Relaxed structures: Fm-3m BaO(100) on I41/amd TiO2(112)

2 cells of BaO(100) on 1 of TiO2(112), with [010] along [1-10]; the film is strained by −1.0% and −3.0% in the plane and +1.7% along its normal. The learned potential PET-MAD placed the film on the substrate, for up to three pairs of terminations. DFT then relaxed up to 6 Å on each side of the interface, with the rest of the substrate held and the rest of the film rigid, and the same atoms of each slab alone.

The strained slab of Fm-3m BaO(100) alone (14 Ba and 14 O atoms), relaxed in r2SCAN+rVV10:
28
Lattice="5.3533 0 0 0 5.4594 0 0 0 30.24" pbc="T T F"
Ba 3.339 2.447 6.725
Ba 0.662 5.177 6.725
O 0.662 2.443 6.881
O 3.339 5.173 6.881
O 3.339 2.447 9.408
O 0.662 5.177 9.408
Ba 0.662 2.447 9.502
Ba 3.339 5.177 9.502
O 0.664 2.449 12.316
Ba 3.341 2.449 12.316
Ba 0.664 5.178 12.316
O 3.341 5.178 12.316
Ba 0.664 2.449 15.12
O 3.341 2.449 15.12
O 0.664 5.178 15.12
Ba 3.341 5.178 15.12
O 0.664 2.449 17.924
Ba 3.341 2.449 17.924
Ba 0.664 5.178 17.924
O 3.341 5.178 17.924
Ba 0.664 2.451 20.74
Ba 3.341 5.181 20.74
O 3.336 2.448 20.805
O 0.659 5.178 20.805
O 0.662 2.437 23.36
O 3.339 5.166 23.36
Ba 3.341 2.446 23.523
Ba 0.664 5.176 23.523
